Relaxed surfaces of Cu3Sn (Pmmn)

Miller indices refer to the conventional cell with roughly a = 4.3 Å, b = 5.4 Å, c = 4.8 Å. A slab's termination, or an adsorbate's site, needn't be the most stable one. Unless it was free, the lattice is the bulk crystal's, which may come from another functional.

A (001) slab (18 Cu and 6 Sn atoms), relaxed in r2SCAN:
24
Lattice="4.2644 0 0 0 5.4818 0 0 0 27.1708" pbc="T T F"
Sn 1.066 1.37 7.044
Cu 1.066 4.111 7.494
Cu 3.198 2.751 8.033
Cu 3.198 5.471 8.033
Cu 1.066 0.065 9.525
Cu 1.066 2.676 9.525
Cu 3.198 1.37 10.197
Sn 3.198 4.111 10.416
Sn 1.066 1.37 11.96
Cu 1.066 4.111 12.165
Cu 3.198 2.765 12.831
Cu 3.198 5.458 12.831
Cu 1.066 0.024 14.34
Cu 1.066 2.717 14.34
Cu 3.198 1.37 15.006
Sn 3.198 4.111 15.211
Sn 1.066 1.37 16.755
Cu 1.066 4.111 16.973
Cu 3.198 2.806 17.646
Cu 3.198 5.417 17.646
Cu 1.066 0.01 19.138
Cu 1.066 2.731 19.138
Cu 3.198 1.37 19.677
Sn 3.198 4.111 20.126

A (021) slab (30 Cu and 10 Sn atoms), relaxed in r2SCAN:
40
Lattice="4.2644 0 0 0 11.0557 0 0 0 24.7634" pbc="T T F"
Sn 3.198 5.579 7.187
Cu 3.198 10.886 7.422
Cu 3.198 2.805 7.491
Cu 3.198 8.27 7.549
Sn 1.066 1.326 7.704
Cu 1.066 4.079 8.007
Cu 1.066 9.604 8.047
Cu 1.066 7.017 8.102
Cu 3.198 4.072 9.576
Cu 3.198 1.406 9.66
Cu 3.198 6.898 9.731
Sn 3.198 9.709 9.741
Cu 1.066 2.694 10.246
Sn 1.066 5.475 10.344
Cu 1.066 0.181 10.393
Cu 1.066 8.224 10.391
Cu 3.198 8.173 11.947
Sn 3.198 2.813 11.995
Cu 3.198 0.094 12.068
Cu 3.198 5.583 12.11
Cu 1.066 1.356 12.696
Cu 1.066 6.923 12.653
Cu 1.066 4.334 12.816
Sn 1.066 9.693 12.769
Cu 3.198 1.269 14.37
Cu 3.198 4.283 14.373
Sn 3.198 7.032 14.419
Cu 3.198 9.813 14.518
Sn 1.066 2.797 15.022
Cu 1.066 5.609 15.033
Cu 1.066 0.045 15.103
Cu 1.066 8.434 15.187
Cu 3.198 2.902 16.716
Cu 3.198 5.49 16.661
Cu 3.198 8.428 16.757
Sn 3.198 0.125 17.059
Cu 1.066 4.236 17.214
Cu 1.066 1.62 17.342
Cu 1.066 9.702 17.272
Sn 1.066 6.928 17.576

A (100) slab (18 Cu and 6 Sn atoms), relaxed in r2SCAN:
24
Lattice="4.8005 0 0 0 5.4818 0 0 0 24.941" pbc="T T F"
Sn 4.047 1.37 6.88
Cu 1.664 0.051 7.194
Cu 1.664 2.69 7.194
Cu 3.827 4.111 7.207
Cu 3.186 0.07 9.26
Cu 0.86 1.37 9.267
Cu 3.186 2.67 9.26
Sn 0.78 4.111 9.25
Cu 1.669 0.044 11.381
Cu 1.669 2.697 11.381
Cu 3.795 4.111 11.362
Sn 4.063 1.37 11.47
Sn 0.737 4.111 13.471
Cu 1.006 1.37 13.579
Cu 3.132 2.784 13.56
Cu 3.132 5.438 13.56
Sn 4.02 1.37 15.691
Cu 1.615 2.811 15.681
Cu 3.94 4.111 15.674
Cu 1.615 5.411 15.681
Cu 0.973 1.37 17.734
Cu 3.137 2.792 17.747
Cu 3.137 5.431 17.747
Sn 0.753 4.111 18.061

A (121) slab (30 Cu and 10 Sn atoms), relaxed in r2SCAN:
40
Lattice="6.421 0 0 -0.7568 8.4087 0 0 0 23.0181" pbc="T T F"
Sn 2.752 0.574 6.976
Sn 3.064 4.346 7.249
Cu 1.017 2.635 7.342
Cu 5.762 4.532 7.419
Cu 3.71 7.011 7.393
Cu 0.137 0.239 7.611
Cu 4.859 2.227 7.637
Cu 1.296 6.478 7.704
Cu 4.477 0.3 9.216
Cu 2.84 2.28 9.245
Cu 1.018 4.443 9.221
Sn 5.586 6.521 9.193
Cu 2.92 6.146 9.612
Sn 0.173 1.916 9.723
Cu 4.723 4.021 9.656
Cu 1.269 8.248 9.652
Cu 4.43 2.053 11.278
Sn 2.649 4.081 11.321
Cu 0.906 6.19 11.268
Cu -0.683 8.158 11.377
Cu -0.074 3.824 11.641
Cu 1.991 1.52 11.74
Sn 3.015 7.902 11.697
Cu 4.759 5.792 11.751
Sn 6.248 1.658 13.295
Cu 4.395 3.735 13.366
Cu 2.744 5.836 13.406
Cu 0.941 7.961 13.362
Cu 3.581 1.294 13.773
Cu 1.944 3.273 13.802
Sn 0.078 5.461 13.825
Cu 4.646 7.539 13.797
Cu 4.368 5.504 15.314
Cu 1.562 1.347 15.381
Cu -0.137 3.335 15.407
Cu 1.954 4.971 15.625
Cu -0.098 7.45 15.599
Cu 5.404 0.938 15.676
Sn 2.6 7.637 15.769
Sn 3.669 3 16.042
